Relaxed structures from a DFT study of O at the coincidence interface of Cu(111) with N-terminated WC-type TaN(0001)

They can include metastable forms and reference structures, such as a clean host or a free molecule. Learned potentials proposed many of the starting structures, and made any amorphous part.

A periodic cell (Cu83N36OTa27), relaxed in r2SCAN with the first 30 atoms held:
147
Lattice="7.5849 4.3791 0 -7.5849 4.3791 0 0 0 23.9352" pbc="T T T"
Ta 0.839 1.458 19.832
Ta -1.682 2.921 19.832
Ta 3.375 2.921 19.832
Ta -4.218 4.385 19.832
Ta 0.839 4.386 19.832
Ta 5.896 4.386 19.832
Ta -1.69 5.837 19.832
Ta 3.367 5.837 19.832
Ta 0.846 7.3 19.832
N -3.373 2.922 20.979
N 1.684 2.921 20.979
N -0.844 7.301 20.979
N -0.844 1.462 21.097
N -5.901 4.381 21.088
N -0.844 4.381 21.088
N 4.212 4.381 21.088
N -3.372 5.841 21.097
N 1.684 5.841 21.097
Cu 0.449 0.778 22.65
Cu -0.899 2.923 22.65
Cu 4.158 2.923 22.65
Cu -4.611 5.063 22.65
Cu 0.446 5.063 22.65
Cu 5.502 5.063 22.65
Cu -2.079 5.157 22.65
Cu 2.977 5.157 22.65
Cu 1.63 7.302 22.65
Cu -3.373 2.922 22.855
Cu 1.684 2.921 22.855
Cu -0.844 7.301 22.855
Cu -2.115 2.185 0.843
Cu 0.387 2.212 0.837
Cu 2.945 2.188 0.842
Cu -5.911 4.395 0.774
Cu -3.369 4.414 0.837
Cu -0.856 4.398 0.774
Cu 1.689 4.411 0.837
Cu 4.204 4.397 0.775
Cu 6.748 4.413 0.837
Cu -2.138 6.593 0.842
Cu 0.417 6.564 0.843
Cu 2.917 6.59 0.842
Cu -0.866 1.494 2.899
Cu 1.661 1.486 2.877
Cu -4.661 3.686 2.882
Cu -2.127 3.685 2.882
Cu 0.394 3.69 2.875
Cu 2.939 3.686 2.882
Cu 5.459 3.69 2.884
Cu -3.391 5.874 2.902
Cu -0.866 5.866 2.89
Cu 1.666 5.867 2.908
Cu 4.19 5.866 2.891
Cu 0.407 8.057 2.884
Cu 0.392 0.777 4.936
Cu -0.877 2.975 4.938
Cu 1.66 2.974 4.931
Cu 4.198 2.978 4.946
Cu -4.661 5.159 4.944
Cu -3.404 2.971 4.957
Cu -2.138 5.163 4.955
Cu 0.394 5.154 4.957
Cu 2.925 5.161 4.969
Cu 5.456 5.164 4.958
Cu -0.866 7.347 4.962
Cu 1.662 7.34 4.953
Cu -2.142 2.259 7.02
Cu 0.357 2.266 6.971
Cu 2.933 2.268 6.983
Cu -5.939 4.428 6.975
Cu -3.414 4.448 7.03
Cu -0.886 4.445 6.999
Cu 1.649 4.447 7.026
Cu 6.712 4.448 7.026
Cu 4.194 4.451 7.008
Cu -2.141 6.63 7.035
Cu 0.395 6.618 7.028
Cu 2.91 6.64 7.055
Cu 1.551 1.565 8.901
Cu 2.932 3.781 9.049
Cu -0.893 1.514 9.134
Cu -4.714 3.745 9.132
Cu -2.131 3.724 9.08
Cu 0.364 3.73 9.072
Cu 5.423 3.717 9.092
Cu -3.362 5.928 9.125
Cu -0.876 5.872 9.08
Cu 4.193 5.917 9.085
Cu 0.379 8.084 9.065
Cu 1.65 5.923 9.168
O -4.857 5.509 10.334
Cu 1.699 2.882 10.971
Cu -3.409 2.986 11.008
Cu -0.839 7.313 11.003
Cu 0.478 0.752 11.207
Cu -0.915 2.932 11.197
Cu 4.171 2.897 11.244
Cu 0.468 5.04 11.21
Cu 5.514 5.079 11.206
Cu -2.094 5.179 11.244
Cu 2.982 5.165 11.198
Cu 1.631 7.322 11.263
N 4.215 4.386 12.749
N -0.842 1.466 12.754
N -5.934 4.344 12.781
N -0.833 4.382 12.767
N -3.32 5.848 12.788
N 1.679 5.835 12.776
N -3.371 2.925 12.863
N 1.689 2.924 12.856
N -0.841 7.297 12.885
Ta 0.852 1.45 13.997
Ta -1.677 2.914 14.018
Ta 3.382 2.909 14.002
Ta -4.221 4.394 13.97
Ta 0.849 4.373 14.021
Ta 5.902 4.383 14.015
Ta -1.676 5.828 14.03
Ta 3.376 5.83 14.02
Ta 0.852 7.288 14.031
N -0.838 1.456 15.501
N -3.366 2.915 15.504
N 1.692 2.913 15.507
N -5.894 4.377 15.504
N -0.837 4.372 15.51
N 4.218 4.376 15.501
N -3.368 5.834 15.505
N 1.692 5.832 15.512
N -0.841 7.299 15.52
Ta 0.847 1.458 16.92
Ta -1.684 2.917 16.923
Ta 3.374 2.917 16.921
Ta -4.211 4.377 16.916
Ta 0.847 4.375 16.926
Ta 5.902 4.378 16.924
Ta -1.683 5.837 16.928
Ta 3.375 5.838 16.924
Ta 0.845 7.297 16.928
N -0.841 1.46 18.344
N -3.371 2.921 18.336
N 1.687 2.918 18.337
N -5.897 4.38 18.341
N -0.841 4.378 18.344
N 4.215 4.379 18.343
N -3.372 5.838 18.343
N 1.687 5.838 18.345
N -0.842 7.299 18.34

A slab (Cu84N36OTa27), relaxed in r2SCAN with the first 30 atoms held:
148
Lattice="7.5849 4.3791 0 -7.5849 4.3791 0 0 0 35.15" pbc="T T F"
Ta 0.838 1.462 13.418
Ta -1.683 2.925 13.418
Ta 3.374 2.925 13.418
Ta -4.218 4.389 13.418
Ta 0.839 4.39 13.418
Ta 5.895 4.39 13.418
Ta -1.69 5.841 13.418
Ta 3.366 5.841 13.418
Ta 0.846 7.304 13.418
N -3.373 2.926 14.565
N 1.684 2.925 14.565
N -0.845 7.305 14.565
N -0.845 1.466 14.683
N -5.901 4.385 14.675
N -0.845 4.385 14.675
N 4.212 4.385 14.675
N -3.373 5.845 14.683
N 1.684 5.845 14.683
Cu 0.448 0.782 16.236
Cu -0.899 2.927 16.236
Cu 4.157 2.927 16.236
Cu -4.612 5.067 16.236
Cu 0.445 5.067 16.236
Cu 5.502 5.067 16.236
Cu -2.08 5.161 16.236
Cu 2.977 5.161 16.236
Cu 1.629 7.306 16.236
Cu -3.373 2.926 16.441
Cu 1.684 2.925 16.441
Cu -0.845 7.305 16.441
N -0.844 1.464 6.496
N -3.372 2.924 6.496
N 1.685 2.924 6.496
N -5.9 4.384 6.496
N -0.844 4.384 6.496
N 4.213 4.384 6.496
N -3.372 5.843 6.496
N 1.685 5.843 6.496
N -0.844 7.303 6.496
Ta 0.84 1.467 7.539
Ta -1.688 2.927 7.539
Ta 3.368 2.927 7.539
Ta -4.216 4.387 7.539
Ta 0.84 4.386 7.539
Ta 5.897 4.386 7.539
Ta -1.688 5.846 7.539
Ta 3.368 5.846 7.539
Ta 0.84 7.306 7.539
N -0.845 1.466 9.104
N -3.373 2.926 9.104
N 1.683 2.926 9.104
N -5.902 4.386 9.104
N -0.845 4.386 9.104
N 4.212 4.386 9.104
N -3.373 5.846 9.103
N 1.683 5.846 9.103
N -0.845 7.305 9.104
Ta 0.841 1.466 10.509
Ta -1.688 2.926 10.51
Ta 3.369 2.926 10.51
Ta -4.216 4.385 10.509
Ta 0.841 4.385 10.51
Ta 5.897 4.385 10.51
Ta -1.687 5.845 10.51
Ta 3.369 5.845 10.509
Ta 0.84 7.305 10.509
N -0.845 1.466 11.931
N -3.373 2.926 11.925
N 1.684 2.925 11.925
N -5.901 4.385 11.931
N -0.845 4.386 11.931
N 4.212 4.385 11.931
N -3.373 5.845 11.931
N 1.683 5.845 11.931
N -0.845 7.305 11.925
Cu -5.903 4.384 18.301
Cu -0.846 4.384 18.299
Cu 4.21 4.383 18.298
Cu -2.104 2.174 18.364
Cu 0.397 2.199 18.366
Cu 2.953 2.174 18.367
Cu -3.359 4.4 18.366
Cu 1.697 4.4 18.364
Cu 6.753 4.4 18.366
Cu -2.131 6.578 18.365
Cu 0.424 6.552 18.366
Cu 2.925 6.578 18.366
Cu -0.847 1.465 20.437
Cu 1.679 1.458 20.413
Cu -4.642 3.658 20.413
Cu -2.103 3.654 20.411
Cu 0.415 3.659 20.412
Cu 2.953 3.655 20.411
Cu 5.471 3.658 20.411
Cu -3.374 5.844 20.436
Cu -0.85 5.836 20.411
Cu 1.682 5.843 20.437
Cu 4.208 5.837 20.411
Cu 0.424 8.033 20.412
Cu 0.422 0.733 22.486
Cu -3.369 2.923 22.477
Cu -0.842 2.927 22.486
Cu 1.685 2.927 22.477
Cu 4.21 2.926 22.485
Cu -4.639 5.113 22.486
Cu -2.109 5.111 22.486
Cu 0.417 5.115 22.487
Cu 2.951 5.114 22.486
Cu 5.476 5.111 22.487
Cu -0.847 7.302 22.477
Cu 1.685 7.307 22.486
Cu 0.424 2.192 24.548
Cu 2.945 2.191 24.549
Cu -3.376 4.382 24.549
Cu -0.845 4.384 24.55
Cu 4.212 4.383 24.55
Cu 6.745 4.382 24.548
Cu 0.421 6.578 24.548
Cu 2.948 6.578 24.548
Cu -2.1 2.189 24.551
Cu -5.9 4.384 24.558
Cu 1.683 4.393 24.551
Cu -2.116 6.569 24.551
Cu -0.826 1.456 26.632
Cu 1.685 1.457 26.628
Cu 0.421 3.648 26.592
Cu 2.949 3.647 26.591
Cu -4.642 3.657 26.628
Cu -2.114 3.657 26.592
Cu 5.483 3.657 26.591
Cu -3.389 5.834 26.63
Cu -0.838 5.847 26.591
Cu 4.208 5.846 26.592
Cu 1.686 5.863 26.632
Cu 0.428 8.037 26.627
Cu -3.34 2.903 28.624
Cu -0.853 2.94 28.634
Cu 4.222 2.94 28.632
Cu 1.684 2.961 28.624
Cu -2.089 5.112 28.632
Cu 0.411 5.097 28.633
Cu 2.958 5.096 28.634
Cu 5.458 5.113 28.633
Cu -0.875 7.284 28.621
Cu 0.351 0.776 28.743
Cu -4.567 5.153 28.742
Cu 1.686 7.221 28.744
O -5.902 4.382 29.803

A slab (Cu84N36OTa27), relaxed in r2SCAN with the first 30 atoms held:
148
Lattice="7.5849 4.3791 0 -7.5849 4.3791 0 0 0 35.15" pbc="T T F"
Ta 0.838 1.462 13.418
Ta -1.683 2.925 13.418
Ta 3.374 2.925 13.418
Ta -4.218 4.389 13.418
Ta 0.839 4.39 13.418
Ta 5.895 4.39 13.418
Ta -1.69 5.841 13.418
Ta 3.366 5.841 13.418
Ta 0.846 7.304 13.418
N -3.373 2.926 14.565
N 1.684 2.925 14.565
N -0.845 7.305 14.565
N -0.845 1.466 14.683
N -5.901 4.385 14.675
N -0.845 4.385 14.675
N 4.212 4.385 14.675
N -3.373 5.845 14.683
N 1.684 5.845 14.683
Cu 0.448 0.782 16.236
Cu -0.899 2.927 16.236
Cu 4.157 2.927 16.236
Cu -4.612 5.067 16.236
Cu 0.445 5.067 16.236
Cu 5.502 5.067 16.236
Cu -2.08 5.161 16.236
Cu 2.977 5.161 16.236
Cu 1.629 7.306 16.236
Cu -3.373 2.926 16.441
Cu 1.684 2.925 16.441
Cu -0.845 7.305 16.441
N -0.844 1.464 6.495
N -3.372 2.924 6.496
N 1.685 2.924 6.496
N -5.9 4.383 6.495
N -0.844 4.383 6.495
N 4.213 4.383 6.496
N -3.372 5.843 6.495
N 1.685 5.843 6.495
N -0.844 7.303 6.496
Ta 0.84 1.467 7.539
Ta -1.688 2.927 7.539
Ta 3.368 2.927 7.539
Ta -4.216 4.386 7.539
Ta 0.84 4.386 7.539
Ta 5.897 4.386 7.539
Ta -1.688 5.846 7.539
Ta 3.368 5.846 7.539
Ta 0.84 7.306 7.539
N -0.845 1.466 9.103
N -3.373 2.926 9.104
N 1.683 2.926 9.104
N -5.902 4.386 9.104
N -0.845 4.386 9.103
N 4.212 4.386 9.103
N -3.373 5.845 9.103
N 1.683 5.845 9.103
N -0.845 7.305 9.104
Ta 0.841 1.466 10.509
Ta -1.688 2.926 10.509
Ta 3.369 2.925 10.509
Ta -4.216 4.385 10.509
Ta 0.841 4.385 10.509
Ta 5.897 4.385 10.509
Ta -1.687 5.845 10.509
Ta 3.369 5.845 10.509
Ta 0.841 7.305 10.509
N -0.845 1.466 11.931
N -3.373 2.925 11.925
N 1.684 2.926 11.925
N -5.901 4.385 11.93
N -0.845 4.386 11.931
N 4.212 4.385 11.93
N -3.373 5.845 11.931
N 1.684 5.845 11.931
N -0.845 7.305 11.925
Cu -5.902 4.386 18.298
Cu -0.846 4.385 18.299
Cu 4.212 4.385 18.298
Cu -2.103 2.176 18.366
Cu 0.398 2.201 18.366
Cu 2.952 2.175 18.365
Cu -3.358 4.402 18.366
Cu 1.698 4.403 18.365
Cu 6.753 4.401 18.365
Cu -2.13 6.58 18.366
Cu 0.426 6.554 18.366
Cu 2.926 6.58 18.367
Cu -0.845 1.469 20.435
Cu 1.682 1.46 20.415
Cu -4.641 3.662 20.411
Cu -2.102 3.658 20.414
Cu 0.415 3.662 20.411
Cu 2.955 3.658 20.408
Cu 5.472 3.663 20.415
Cu -3.373 5.847 20.435
Cu -0.848 5.839 20.412
Cu 1.682 5.846 20.436
Cu 4.21 5.839 20.411
Cu 0.427 8.038 20.408
Cu 0.424 0.737 22.484
Cu -3.369 2.929 22.476
Cu -0.842 2.932 22.49
Cu 1.687 2.929 22.472
Cu 4.214 2.933 22.484
Cu -4.634 5.116 22.488
Cu -2.105 5.117 22.49
Cu 0.419 5.117 22.488
Cu 2.951 5.117 22.483
Cu 5.477 5.121 22.488
Cu -0.841 7.308 22.472
Cu 1.686 7.31 22.483
Cu 0.426 2.199 24.546
Cu 2.955 2.198 24.545
Cu -5.895 4.387 24.548
Cu 1.684 4.385 24.546
Cu 4.214 4.394 24.548
Cu 6.744 4.394 24.545
Cu -2.105 6.583 24.546
Cu 0.417 6.579 24.546
Cu 2.95 6.579 24.545
Cu -2.106 2.203 24.558
Cu -3.367 4.387 24.558
Cu -0.844 4.389 24.561
Cu -0.834 1.486 26.621
Cu 1.698 1.464 26.593
Cu -4.622 3.648 26.622
Cu 0.413 3.649 26.622
Cu -2.105 3.661 26.633
Cu 2.951 3.661 26.585
Cu 5.479 3.673 26.593
Cu -3.353 5.849 26.621
Cu -0.857 5.847 26.622
Cu 1.677 5.844 26.591
Cu 4.211 5.866 26.622
Cu 0.423 8.039 26.585
Cu 0.437 0.728 28.628
Cu 1.704 2.923 28.628
Cu 4.211 2.949 28.629
Cu -4.661 5.136 28.631
Cu 0.449 5.135 28.629
Cu 2.937 5.107 28.627
Cu 5.48 5.088 28.631
Cu -0.839 7.327 28.628
Cu 1.669 7.304 28.627
Cu -3.432 2.894 28.759
Cu -0.778 2.891 28.759
Cu -2.109 5.194 28.758
O -2.104 3.661 29.836

A slab (Cu84N36OTa27), relaxed in r2SCAN with the first 30 atoms held:
148
Lattice="7.5849 4.3791 0 -7.5849 4.3791 0 0 0 35.15" pbc="T T F"
Ta 0.838 1.462 13.418
Ta -1.683 2.925 13.418
Ta 3.374 2.925 13.418
Ta -4.218 4.389 13.418
Ta 0.839 4.39 13.418
Ta 5.895 4.39 13.418
Ta -1.69 5.841 13.418
Ta 3.366 5.841 13.418
Ta 0.846 7.304 13.418
N -3.373 2.926 14.565
N 1.684 2.925 14.565
N -0.845 7.305 14.565
N -0.845 1.466 14.683
N -5.901 4.385 14.675
N -0.845 4.385 14.675
N 4.212 4.385 14.675
N -3.373 5.845 14.683
N 1.684 5.845 14.683
Cu 0.448 0.782 16.236
Cu -0.899 2.927 16.236
Cu 4.157 2.927 16.236
Cu -4.612 5.067 16.236
Cu 0.445 5.067 16.236
Cu 5.502 5.067 16.236
Cu -2.08 5.161 16.236
Cu 2.977 5.161 16.236
Cu 1.629 7.306 16.236
Cu -3.373 2.926 16.441
Cu 1.684 2.925 16.441
Cu -0.845 7.305 16.441
O -0.845 1.466 5.129
N -0.845 1.466 6.356
N -3.361 2.904 6.489
N 1.658 2.926 6.488
N -5.927 4.386 6.488
N -0.833 4.364 6.488
N 4.224 4.408 6.488
N -3.374 5.846 6.519
N 1.683 5.846 6.481
N -0.832 7.327 6.488
Ta 3.37 2.923 7.549
Ta -4.214 4.387 7.549
Ta 0.844 4.39 7.52
Ta -1.69 5.845 7.549
Ta 3.363 5.845 7.52
Ta 0.843 7.301 7.519
Ta 0.9 1.466 7.574
Ta -1.717 2.976 7.575
Ta 5.868 4.335 7.575
N -0.845 1.466 9.033
N -3.373 2.937 9.11
N 1.693 2.92 9.11
N -5.892 4.39 9.109
N -0.854 4.391 9.11
N 4.212 4.374 9.109
N -3.373 5.845 9.124
N 1.684 5.845 9.101
N -0.854 7.299 9.11
Ta 0.838 1.466 10.506
Ta -1.686 2.923 10.507
Ta 3.369 2.924 10.516
Ta -4.215 4.387 10.516
Ta 0.84 4.384 10.506
Ta 5.899 4.388 10.506
Ta -1.689 5.845 10.516
Ta 3.37 5.845 10.506
Ta 0.84 7.306 10.506
N -0.845 1.466 11.93
N -3.371 2.923 11.925
N 1.681 2.925 11.925
N -5.904 4.386 11.93
N -0.844 4.383 11.93
N 4.214 4.387 11.93
N -3.373 5.845 11.936
N 1.683 5.845 11.928
N -0.844 7.308 11.925
Cu -5.902 4.386 18.298
Cu -0.845 4.386 18.298
Cu 4.211 4.386 18.298
Cu -2.103 2.176 18.366
Cu 0.398 2.201 18.366
Cu 2.954 2.176 18.366
Cu -3.358 4.402 18.365
Cu 1.698 4.402 18.365
Cu 6.755 4.402 18.365
Cu -2.13 6.58 18.366
Cu 0.425 6.555 18.366
Cu 2.926 6.58 18.366
Cu -0.845 1.468 20.435
Cu 1.68 1.46 20.412
Cu -4.642 3.663 20.412
Cu -2.102 3.659 20.412
Cu 0.415 3.663 20.412
Cu 2.955 3.659 20.412
Cu 5.472 3.663 20.412
Cu -3.374 5.847 20.436
Cu -0.848 5.839 20.412
Cu 1.683 5.847 20.435
Cu 4.209 5.839 20.412
Cu 0.426 8.038 20.412
Cu 0.422 0.739 22.487
Cu -3.371 2.929 22.474
Cu -0.843 2.931 22.487
Cu 1.685 2.929 22.474
Cu 4.213 2.931 22.487
Cu -4.638 5.118 22.487
Cu -2.107 5.118 22.487
Cu 0.419 5.118 22.487
Cu 2.95 5.118 22.487
Cu 5.476 5.118 22.487
Cu -0.843 7.308 22.474
Cu 1.685 7.31 22.487
Cu -2.108 2.201 24.549
Cu 0.422 2.201 24.549
Cu 2.949 2.201 24.549
Cu -3.371 4.389 24.549
Cu 1.686 4.389 24.549
Cu 6.742 4.389 24.549
Cu -2.106 6.58 24.549
Cu 0.421 6.58 24.549
Cu 2.951 6.58 24.549
Cu -5.9 4.39 24.551
Cu -0.843 4.39 24.551
Cu 4.214 4.39 24.551
Cu -0.841 1.473 26.609
Cu 1.688 1.472 26.61
Cu -4.633 3.662 26.61
Cu -2.105 3.662 26.61
Cu 0.424 3.662 26.61
Cu 2.952 3.662 26.61
Cu 5.48 3.662 26.61
Cu -3.369 5.852 26.609
Cu -0.841 5.852 26.61
Cu 1.688 5.852 26.609
Cu 4.216 5.851 26.61
Cu 0.424 8.041 26.61
Cu 0.423 0.742 28.651
Cu -3.37 2.932 28.651
Cu -0.842 2.932 28.651
Cu 1.687 2.932 28.651
Cu 4.215 2.932 28.651
Cu -4.634 5.121 28.651
Cu -2.106 5.122 28.651
Cu 0.423 5.121 28.651
Cu 2.951 5.122 28.651
Cu 5.479 5.122 28.651
Cu -0.841 7.311 28.651
Cu 1.687 7.311 28.651

A slab (Cu83N36OTa27), relaxed in r2SCAN with the first 30 atoms held:
147
Lattice="7.5849 4.3791 0 -7.5849 4.3791 0 0 0 35.15" pbc="T T F"
Ta 0.838 1.462 13.418
Ta -1.683 2.925 13.418
Ta 3.374 2.925 13.418
Ta -4.218 4.389 13.418
Ta 0.839 4.39 13.418
Ta 5.895 4.39 13.418
Ta -1.69 5.841 13.418
Ta 3.366 5.841 13.418
Ta 0.846 7.304 13.418
N -3.373 2.926 14.565
N 1.684 2.925 14.565
N -0.845 7.305 14.565
N -0.845 1.466 14.683
N -5.901 4.385 14.675
N -0.845 4.385 14.675
N 4.212 4.385 14.675
N -3.373 5.845 14.683
N 1.684 5.845 14.683
Cu 0.448 0.782 16.236
Cu -0.899 2.927 16.236
Cu 4.157 2.927 16.236
Cu -4.612 5.067 16.236
Cu 0.445 5.067 16.236
Cu 5.502 5.067 16.236
Cu -2.08 5.161 16.236
Cu 2.977 5.161 16.236
Cu 1.629 7.306 16.236
Cu -3.373 2.926 16.441
Cu 1.684 2.925 16.441
Cu -0.845 7.305 16.441
N -0.844 1.464 6.496
N -3.372 2.924 6.496
N 1.685 2.924 6.496
N -5.9 4.383 6.496
N -0.844 4.384 6.495
N 4.213 4.383 6.496
N -3.372 5.843 6.496
N 1.685 5.843 6.495
N -0.844 7.303 6.496
Ta 0.84 1.467 7.539
Ta -1.688 2.927 7.539
Ta 3.368 2.927 7.539
Ta -4.216 4.386 7.539
Ta 0.84 4.386 7.539
Ta 5.897 4.386 7.539
Ta -1.688 5.846 7.539
Ta 3.368 5.846 7.539
Ta 0.84 7.306 7.539
N -0.845 1.466 9.103
N -3.373 2.926 9.104
N 1.683 2.926 9.104
N -5.902 4.386 9.104
N -0.845 4.386 9.103
N 4.212 4.386 9.103
N -3.373 5.845 9.103
N 1.683 5.845 9.103
N -0.845 7.305 9.104
Ta 0.841 1.466 10.509
Ta -1.688 2.926 10.509
Ta 3.369 2.925 10.509
Ta -4.216 4.385 10.509
Ta 0.841 4.385 10.509
Ta 5.897 4.385 10.509
Ta -1.687 5.845 10.509
Ta 3.369 5.845 10.509
Ta 0.84 7.305 10.509
N -0.845 1.466 11.931
N -3.373 2.925 11.925
N 1.684 2.925 11.925
N -5.901 4.385 11.93
N -0.845 4.385 11.93
N 4.212 4.385 11.931
N -3.373 5.845 11.931
N 1.684 5.845 11.931
N -0.844 7.305 11.925
Cu -5.902 4.385 18.299
Cu -0.846 4.383 18.298
Cu 4.21 4.385 18.298
Cu -2.104 2.175 18.365
Cu 0.397 2.201 18.366
Cu 2.954 2.176 18.368
Cu -3.359 4.401 18.367
Cu 1.698 4.4 18.365
Cu 6.753 4.401 18.365
Cu -2.131 6.579 18.366
Cu 0.424 6.553 18.365
Cu 2.926 6.578 18.366
Cu -0.847 1.466 20.435
Cu 1.68 1.46 20.413
Cu -4.641 3.661 20.413
Cu -2.102 3.655 20.416
Cu 0.416 3.661 20.413
Cu 2.953 3.658 20.416
Cu 5.467 3.661 20.412
Cu -3.373 5.846 20.439
Cu -0.85 5.834 20.412
Cu 1.681 5.845 20.435
Cu 4.208 5.839 20.413
Cu 0.426 8.036 20.406
Cu 0.425 0.736 22.483
Cu -3.369 2.927 22.481
Cu -0.836 2.926 22.49
Cu 1.687 2.929 22.481
Cu 4.209 2.93 22.492
Cu -4.638 5.116 22.489
Cu -2.108 5.112 22.492
Cu 0.42 5.116 22.484
Cu 2.951 5.123 22.49
Cu 5.476 5.117 22.484
Cu -0.844 7.306 22.464
Cu 1.686 7.312 22.482
Cu 6.738 4.387 24.532
Cu -2.106 6.578 24.536
Cu 0.419 6.573 24.532
Cu -2.102 2.198 24.551
Cu 0.435 2.185 24.562
Cu 2.945 2.193 24.562
Cu -5.899 4.388 24.559
Cu -3.377 4.386 24.562
Cu -0.838 4.379 24.552
Cu 1.688 4.391 24.551
Cu 4.208 4.396 24.552
Cu 2.946 6.595 24.562
Cu -0.845 1.458 26.601
Cu 0.427 3.632 26.604
Cu 2.951 3.646 26.607
Cu -2.116 3.665 26.607
Cu 5.471 3.666 26.593
Cu -0.839 5.837 26.593
Cu -3.349 5.86 26.605
Cu 1.676 5.851 26.601
Cu 4.194 5.864 26.603
Cu 0.386 8.017 26.564
Cu 1.715 1.454 26.653
Cu -4.632 3.69 26.652
O -5.401 4.68 28.49
Cu -3.352 2.899 28.643
Cu -0.863 2.925 28.646
Cu 1.67 2.957 28.644
Cu 4.224 2.955 28.613
Cu -2.079 5.113 28.613
Cu 2.937 5.102 28.645
Cu -0.879 7.286 28.628
Cu 0.331 0.739 28.672
Cu 0.42 5.103 28.653
Cu 5.464 5.123 28.652
Cu 1.643 7.232 28.671

A slab (Cu84N36OTa27), relaxed in r2SCAN with the first 30 atoms held:
148
Lattice="7.5849 4.3791 0 -7.5849 4.3791 0 0 0 35.15" pbc="T T F"
Ta 0.838 1.462 13.418
Ta -1.683 2.925 13.418
Ta 3.374 2.925 13.418
Ta -4.218 4.389 13.418
Ta 0.839 4.39 13.418
Ta 5.895 4.39 13.418
Ta -1.69 5.841 13.418
Ta 3.366 5.841 13.418
Ta 0.846 7.304 13.418
N -3.373 2.926 14.565
N 1.684 2.925 14.565
N -0.845 7.305 14.565
N -0.845 1.466 14.683
N -5.901 4.385 14.675
N -0.845 4.385 14.675
N 4.212 4.385 14.675
N -3.373 5.845 14.683
N 1.684 5.845 14.683
Cu 0.448 0.782 16.236
Cu -0.899 2.927 16.236
Cu 4.157 2.927 16.236
Cu -4.612 5.067 16.236
Cu 0.445 5.067 16.236
Cu 5.502 5.067 16.236
Cu -2.08 5.161 16.236
Cu 2.977 5.161 16.236
Cu 1.629 7.306 16.236
Cu -3.373 2.926 16.441
Cu 1.684 2.925 16.441
Cu -0.845 7.305 16.441
O 1.683 2.927 5.13
N 1.683 2.927 6.356
N -0.832 1.489 6.488
N -3.374 2.927 6.481
N -5.889 4.408 6.488
N -0.833 4.364 6.488
N 4.186 4.386 6.488
N -3.399 5.846 6.488
N 1.696 5.824 6.488
N -0.845 7.306 6.519
Ta -1.693 2.925 7.52
Ta -4.213 4.381 7.519
Ta 5.899 4.383 7.548
Ta -1.686 5.847 7.549
Ta 3.372 5.85 7.52
Ta 0.838 7.304 7.549
Ta 0.811 1.415 7.575
Ta 3.428 2.926 7.575
Ta 0.812 4.436 7.575
N 1.683 2.926 9.034
N -0.845 1.455 9.109
N -3.373 2.925 9.102
N -5.911 4.379 9.109
N -0.845 4.396 9.11
N 4.222 4.38 9.109
N -3.363 5.85 9.109
N 1.674 5.851 9.109
N -0.845 7.305 9.124
Ta 0.842 1.469 10.507
Ta -1.687 2.926 10.506
Ta 3.366 2.925 10.507
Ta -4.216 4.386 10.506
Ta 0.842 4.383 10.507
Ta 5.898 4.384 10.516
Ta -1.687 5.847 10.516
Ta 3.369 5.844 10.506
Ta 0.839 7.305 10.516
N -0.843 1.468 11.931
N -3.373 2.926 11.922
N 1.684 2.926 11.925
N -5.9 4.388 11.93
N -0.843 4.383 11.93
N 4.209 4.385 11.93
N -3.376 5.845 11.931
N 1.684 5.842 11.931
N -0.845 7.305 11.93
Cu -5.902 4.386 18.298
Cu -0.845 4.386 18.298
Cu 4.212 4.386 18.298
Cu -2.103 2.176 18.366
Cu 0.398 2.201 18.365
Cu 2.954 2.176 18.366
Cu -3.358 4.402 18.365
Cu 1.699 4.402 18.365
Cu 6.755 4.402 18.365
Cu -2.13 6.58 18.365
Cu 0.426 6.556 18.365
Cu 2.927 6.58 18.365
Cu -0.845 1.468 20.434
Cu 1.681 1.46 20.411
Cu -4.641 3.663 20.411
Cu -2.101 3.659 20.411
Cu 0.416 3.663 20.411
Cu 2.955 3.659 20.411
Cu 5.472 3.663 20.411
Cu -3.373 5.848 20.435
Cu -0.847 5.84 20.411
Cu 1.684 5.848 20.434
Cu 4.209 5.84 20.411
Cu 0.427 8.038 20.411
Cu 0.422 0.739 22.486
Cu -3.371 2.929 22.473
Cu -0.842 2.931 22.485
Cu 1.686 2.929 22.473
Cu 4.214 2.931 22.485
Cu -4.637 5.118 22.486
Cu -2.106 5.118 22.486
Cu 0.42 5.118 22.486
Cu 2.951 5.118 22.486
Cu 5.476 5.118 22.486
Cu -0.842 7.308 22.473
Cu 1.686 7.31 22.485
Cu -2.107 2.201 24.547
Cu 0.423 2.201 24.547
Cu 2.95 2.201 24.547
Cu -5.899 4.39 24.55
Cu -3.37 4.389 24.547
Cu -0.843 4.39 24.55
Cu 1.686 4.389 24.547
Cu 4.214 4.39 24.55
Cu 6.743 4.389 24.547
Cu -2.105 6.58 24.547
Cu 0.421 6.58 24.547
Cu 2.951 6.58 24.547
Cu -0.84 1.472 26.607
Cu 1.688 1.472 26.608
Cu -4.632 3.662 26.608
Cu -2.104 3.662 26.608
Cu 0.424 3.662 26.608
Cu 2.952 3.662 26.608
Cu 5.481 3.662 26.608
Cu -3.368 5.852 26.606
Cu -0.84 5.851 26.608
Cu 1.688 5.852 26.606
Cu 4.216 5.851 26.608
Cu 0.424 8.041 26.608
Cu 0.423 0.742 28.649
Cu -3.369 2.931 28.649
Cu -0.841 2.932 28.649
Cu 1.687 2.932 28.649
Cu 4.215 2.932 28.649
Cu -4.634 5.121 28.649
Cu -2.105 5.121 28.649
Cu 0.423 5.121 28.649
Cu 2.951 5.121 28.649
Cu 5.479 5.121 28.649
Cu -0.841 7.311 28.649
Cu 1.687 7.311 28.649
